Relaxed surfaces of YLaAl2O6 (Pmc21)

Miller indices refer to the conventional cell with roughly a = 7.5 Å, b = 5.3 Å, c = 5.3 Å. A slab's termination, or an adsorbate's site, needn't be the most stable one. Unless it was free, the lattice is the bulk crystal's, which may come from another functional.

A (010) slab (8 Al, 4 La, 24 O and 4 Y atoms), relaxed in r2SCAN:
40
Lattice="5.3215 0 0 0 7.5173 0 0 0 25.9148" pbc="T T F"
O 3.65 1.783 8.066
O 3.65 5.734 8.066
O 0.397 0 8.592
La 2.69 3.759 8.749
Y 2.67 0 9.03
O 0.035 3.759 9.013
Al 5.176 1.723 9.058
Al 5.176 5.794 9.058
O 1.463 1.749 10.115
O 1.463 5.768 10.115
O 4.196 1.496 10.574
O 4.196 6.021 10.574
O 2.806 3.759 11.286
La 0.01 3.759 11.548
Al 2.687 1.882 11.626
Al 2.687 5.635 11.626
Y 0.218 0 11.712
O 2.508 0 11.946
O 1.173 2.063 12.771
O 1.173 5.454 12.771
O 3.834 2.063 13.144
O 3.834 5.454 13.144
O 5.169 0 13.969
Y 2.879 0 14.203
Al 0.026 1.882 14.288
Al 0.026 5.635 14.288
La 2.67 3.759 14.366
O 0.145 3.759 14.629
O 1.535 1.496 15.341
O 1.535 6.021 15.341
O 4.123 1.749 15.8
O 4.123 5.768 15.8
Y 0.009 0 16.885
Al 2.515 1.723 16.857
O 2.696 3.759 16.902
Al 2.515 5.794 16.857
La 0.029 3.759 17.165
O 3.058 0 17.323
O 0.989 1.783 17.848
O 0.989 5.734 17.848

A (211) slab (16 Al, 8 La, 48 O and 8 Y atoms), relaxed in r2SCAN with the first 32 atoms held:
80
Lattice="7.5061 0 0 -0.0394 10.6231 0 0 0 26.0082" pbc="T T F"
O 4.714 0.703 11.388
O 4.701 5.603 11.594
Al 2.819 5.934 11.648
Al 6.59 5.948 11.635
O 0.941 6.273 11.647
La 0.845 8.673 11.644
La 4.642 8.705 11.612
Al 2.857 0.715 11.714
Al 6.592 0.702 11.727
Y 1.088 3.206 11.799
Y 4.883 3.236 11.77
O 0.968 0.756 12.058
O 3.056 2.254 12.753
O 6.797 4.425 12.773
O 3.03 7.442 12.877
O 6.34 9.843 12.873
O 2.607 4.791 13.132
O 6.241 1.851 13.157
O 6.396 7.167 13.152
O 3.024 10.202 13.238
O 0.941 8.674 14.044
O 0.968 2.951 14.25
Al 2.857 3.296 14.291
Al 6.592 3.283 14.304
O 4.714 3.622 14.303
La 4.618 6.022 14.299
La 0.908 6.053 14.268
Y 1.149 0.584 14.425
Al 2.819 8.673 14.383
Al 6.59 8.686 14.369
Y 4.861 0.555 14.455
O 4.701 8.728 14.714
O 6.471 1.759 8.043
O 2.74 10.225 7.963
O 6.532 6.769 8.089
O 2.924 5.084 8.152
O 0.959 3.373 8.746
La 0.939 0.722 8.789
La 4.674 0.669 8.921
Y 1.012 5.926 9.012
Al 6.565 8.296 9.039
O 0.953 8.366 8.953
O 4.729 8.733 8.953
Y 4.77 5.877 9.1
Al 2.794 8.78 9.065
Al 6.657 3.193 9.161
Al 2.779 3.572 9.156
O 4.709 3.421 9.295
O 6.754 4.843 10.048
O 2.653 1.865 10.05
O 2.986 7.137 10.081
O 6.745 10.094 10.102
O 6.391 7.453 10.61
O 2.66 9.824 10.589
O 6.793 2.24 10.7
O 2.508 4.457 10.661
O 3.027 1.763 15.341
O 6.786 10.217 15.334
O 6.756 4.79 15.436
O 2.682 7.187 15.422
O 6.717 7.503 15.941
O 2.511 9.832 15.913
O 6.423 2.114 15.975
O 2.718 4.559 15.992
O 4.705 0.349 16.921
Al 6.646 0.408 16.909
Al 2.862 0.828 16.894
Al 6.643 5.835 16.926
La 4.69 3.406 17.049
O 4.725 6.097 16.958
Al 2.801 6.284 16.959
Y 4.76 8.617 17.032
O 0.95 0.817 17.053
La 0.924 3.313 17.123
Y 0.968 8.57 17.088
O 0.959 6.148 17.241
O 6.645 9.514 17.914
O 2.938 2.27 17.98
O 6.57 4.384 18.027
O 2.908 7.818 17.951

A (001) slab (8 Al, 4 La, 24 O and 4 Y atoms), relaxed in r2SCAN with the first 16 atoms held:
40
Lattice="5.2937 0 0 0 7.5173 0 0 0 25.9704" pbc="T T F"
O 0.921 0 11.562
La 4.001 3.759 11.563
Al 1.31 1.824 11.669
O 1.598 3.759 11.681
Al 1.31 5.694 11.669
Y 3.941 0 11.877
O 5.137 2.063 12.829
O 5.137 5.455 12.829
O 2.499 1.551 13.142
O 2.499 5.967 13.142
O 4.373 0 14.222
La 1.292 3.759 14.224
Al 3.983 1.824 14.33
O 3.695 3.759 14.341
Al 3.983 5.694 14.33
Y 1.353 0 14.537
O 2.32 1.702 8.097
O 2.32 5.815 8.097
La 1.361 3.759 8.596
O 4.396 0 8.861
O 3.794 3.759 8.978
Al 3.819 1.769 9.119
Al 3.819 5.749 9.119
Y 1.324 0 9.177
O 0.162 2.073 10.076
O 0.162 5.444 10.076
O 2.848 1.543 10.634
O 2.848 5.974 10.634
O 0.174 1.982 15.431
O 0.174 5.535 15.431
O 2.806 1.626 15.92
O 2.806 5.891 15.92
Al 1.181 1.886 16.917
Al 1.181 5.632 16.917
O 1.179 0 16.957
Y 4.189 0 17.045
La 4.02 3.759 17.031
O 1.555 3.759 17.077
O 4.978 1.866 17.976
O 4.978 5.651 17.976

A (201) slab (16 Al, 8 La, 48 O and 8 Y atoms), relaxed in r2SCAN with the first 27 atoms held:
80
Lattice="5.2937 0 0 0 13.0301 0 0 0 27.6826" pbc="T T F"
O 3.695 4.371 11.613
Al 1.31 1.072 11.652
Y 1.353 11.046 11.726
O 5.137 2.157 12.126
O 2.499 9.011 12.187
O 5.137 8.461 12.425
O 2.499 2.117 12.724
La 4.001 6.448 13.08
O 1.598 6.544 13.148
Al 3.983 9.824 13.096
O 0.921 12.962 13.079
Al 3.983 3.245 13.187
Y 3.941 0.189 13.261
O 0.156 4.33 13.661
O 2.795 11.185 13.722
O 0.156 10.634 13.96
O 2.795 4.29 14.259
O 4.373 2.105 14.614
La 1.292 8.622 14.615
Al 1.31 11.998 14.631
Al 1.31 5.418 14.722
O 3.695 8.717 14.683
Y 1.353 2.363 14.796
O 5.137 6.504 15.196
O 2.499 0.328 15.257
O 5.137 12.807 15.495
O 2.499 6.464 15.794
O 1.028 2.151 7.56
O 2.143 8.63 7.957
La 1.324 0.088 8.327
O 3.608 0.183 8.691
Al 1.3 3.403 8.69
Y 1.298 6.795 8.72
O 4.434 6.878 8.672
Al 1.301 9.841 8.845
O 5.2 10.887 8.805
O 2.465 4.703 9.004
O 5.153 4.184 9.322
O 2.532 10.809 9.665
Al 3.992 5.548 9.857
La 4.022 2.082 10.015
Y 3.873 8.754 9.994
Al 4.022 11.928 10.006
O 1.631 2.263 10.119
O 0.818 8.691 10.112
O 0.25 0.005 10.491
O 2.711 6.83 10.647
O 0.126 6.288 10.962
O 2.844 12.995 11.259
O 4.421 10.805 11.49
La 1.31 4.341 11.569
Al 1.278 7.666 11.594
La 4.016 10.776 16.126
Al 3.948 1.146 16.155
O 0.89 4.3 16.217
Y 3.932 4.418 16.248
Al 3.989 7.583 16.189
O 1.634 10.898 16.263
O 2.737 2.494 16.723
O 0.088 8.739 16.738
O 0.036 1.993 17.099
O 2.77 8.551 17.278
La 1.255 0.021 17.711
O 4.436 6.463 17.655
O 3.65 13.009 17.702
Al 1.295 3.304 17.84
Y 1.382 6.673 17.784
Al 1.377 9.73 17.913
O 2.524 4.676 18.281
O 0.031 10.922 18.393
O 5.138 4.156 18.822
O 2.732 10.631 18.908
Al 3.938 5.429 19.038
O 1.685 2.003 19.115
O 0.929 8.39 19.13
Al 3.986 11.833 19.082
Y 4.064 8.539 19.179
La 3.963 2.012 19.373
O 3.5 6.711 20.076
O 4.445 0.013 20.195
